Relaxed surfaces of CsPtIr2Te6 (P-31m)

Miller indices refer to the conventional cell with roughly a = 6.8 Å, c = 9.1 Å. A slab's termination, or an adsorbate's site, needn't be the most stable one. Unless it was free, the lattice is the bulk crystal's, which may come from another functional.

A (0001) slab with OH added as an adsorbate (2 Cs, 1 H, 4 Ir, 1 O, 2 Pt and 12 Te atoms), relaxed in RPBE with the first 13 atoms held:
22
Lattice="6.9746 0 0 0 12.0803 0 0 0 25.8312" pbc="T T F"
Cs 0.007 0 7.395
Te 4.591 0 10.27
Te 1.18 2.066 10.28
Te 4.673 4.014 10.277
Te 1.149 6.04 10.285
Te 4.673 8.066 10.277
Te 1.18 10.015 10.28
Pt 6.974 0 11.639
Ir 3.493 2.014 11.656
Ir 6.968 4.026 11.675
Pt 3.488 6.04 11.692
Ir 6.968 8.054 11.675
Ir 3.493 10.067 11.656
Te 2.306 3.975 12.811
Te 5.795 2.011 13.049
Te 2.31 8.103 13.042
Te 2.335 12.068 13.041
Te 5.858 6.049 13.051
Te 5.797 10.058 13.05
O 2.413 3.926 14.985
H 2.475 2.974 15.18
Cs 3.644 6.304 16.083

A (0001) slab with O2H added as an adsorbate (2 Cs, 1 H, 4 Ir, 2 O, 2 Pt and 12 Te atoms), relaxed in RPBE with the first 13 atoms held:
23
Lattice="6.9746 0 0 0 12.0803 0 0 0 25.8312" pbc="T T F"
Cs 0.007 0 7.395
Te 4.591 0 10.27
Te 1.18 2.066 10.28
Te 4.673 4.014 10.277
Te 1.149 6.04 10.285
Te 4.673 8.066 10.277
Te 1.18 10.015 10.28
Pt 6.974 0 11.639
Ir 3.493 2.014 11.656
Ir 6.968 4.026 11.675
Pt 3.488 6.04 11.692
Ir 6.968 8.054 11.675
Ir 3.493 10.067 11.656
Te 5.87 6.04 12.824
Te 2.343 0 13.046
Te 5.797 2.001 13.036
Te 2.313 3.97 13.044
Te 2.316 8.112 13.043
Te 5.797 10.071 13.039
H 6.354 4.079 15.141
O 6.205 6.031 15.08
O 5.88 4.727 15.707
Cs 3.158 6.053 16.114

A (0001) slab (2 Cs, 4 Ir, 2 Pt and 12 Te atoms), relaxed in RPBE with the first 13 atoms held:
20
Lattice="6.9746 0 0 0 12.0803 0 0 0 25.8312" pbc="T T F"
Cs 0.007 0 7.395
Te 4.591 0 10.27
Te 1.18 2.066 10.28
Te 4.673 4.014 10.277
Te 1.149 6.04 10.285
Te 4.673 8.066 10.277
Te 1.18 10.015 10.28
Pt 6.974 0 11.639
Ir 3.493 2.014 11.656
Ir 6.968 4.026 11.675
Pt 3.488 6.04 11.692
Ir 6.968 8.054 11.675
Ir 3.493 10.067 11.656
Te 2.338 0 13.046
Te 2.307 3.973 13.05
Te 2.307 8.107 13.049
Te 5.787 2.025 13.053
Te 5.873 6.04 13.059
Te 5.787 10.056 13.053
Cs 3.479 6.04 15.935
